Relaxed structures from a DFT study of the gas-phase reaction Hf(CH3)2Cp2 + Si(NH2)4 → Hf(NHSi(NH2)3)(CH3)2Cp + CpH; second reactant: a molecular model of an amino group, surface modeled: silicon nitride

They can include metastable forms and fragments. Learned potentials proposed many of the starting structures.

A free molecule (7 C, 18 H, 1 Hf, 4 N and 1 Si atoms, singlet), relaxed in ωB97X-D3(BJ):
31
pbc="F F F"
Hf 0.033 -0.578 -0.223
C -0.265 -1.464 1.859
H -0.232 -0.675 2.635
H 0.403 -2.268 2.205
H -1.297 -1.872 1.889
C -1.815 -0.727 -1.555
H -2.119 0.281 -1.903
H -1.774 -1.366 -2.451
H -2.655 -1.1 -0.934
C 2.208 -0.849 -1.498
H 2.775 0.048 -1.742
C 1.195 -1.428 -2.295
H 0.839 -1.055 -3.255
C 0.707 -2.576 -1.614
H -0.087 -3.235 -1.963
C 1.411 -2.695 -0.397
H 1.261 -3.467 0.356
C 2.327 -1.614 -0.31
H 3.002 -1.411 0.521
N 0.82 1.362 -0.089
H 1.72 1.735 -0.342
Si -0.321 2.246 0.787
N -0.088 2.686 2.432
H 0.14 1.972 3.108
H 0.42 3.535 2.631
N -1.526 0.933 0.805
H -2.325 1.084 0.201
H -1.866 0.653 1.716
N -0.788 3.687 0.002
H -1.398 4.37 0.421
H -0.706 3.788 -0.996

The products' complex (12 C, 24 H, 1 Hf, 4 N and 1 Si atoms, singlet), relaxed in ωB97X-D3(BJ):
42
pbc="F F F"
Hf 0.092 -1.19 0.921
C -1.692 -1.884 -0.333
H -2.334 -1.052 -0.68
H -1.503 -2.522 -1.211
H -2.324 -2.481 0.359
C -0.052 -1.711 3.141
H -0.11 -0.793 3.758
H -1.017 -2.237 3.295
H 0.729 -2.341 3.593
C 1.075 -3.229 -0.213
H 0.386 -4.005 -0.545
C 1.49 -2.103 -0.974
H 1.175 -1.871 -1.991
C 2.375 -1.343 -0.176
H 2.864 -0.414 -0.467
C 2.48 -1.972 1.088
H 3.058 -1.612 1.939
C 1.687 -3.15 1.055
H 1.555 -3.854 1.875
C 1.149 1.16 -2.79
H 2.031 0.524 -2.692
C -0.255 0.638 -2.907
H -0.382 -0.036 -3.774
C -1.076 1.89 -3.04
H -2.161 1.899 -3.161
C -0.26 2.966 -2.99
H -0.566 4.013 -3.062
C 1.132 2.509 -2.831
H 1.999 3.17 -2.765
N -0.556 2.447 2.9
H -0.189 3.387 2.91
H -0.195 1.921 3.683
Si -0.74 1.669 1.377
N 0.522 0.831 0.627
H 1.288 1.301 0.174
H -0.545 0.055 -2.015
N -1.466 2.816 0.354
H -1.347 2.773 -0.646
H -2.156 3.482 0.658
N -1.69 0.197 1.724
H -1.964 0.062 2.689
H -2.511 0.089 1.142
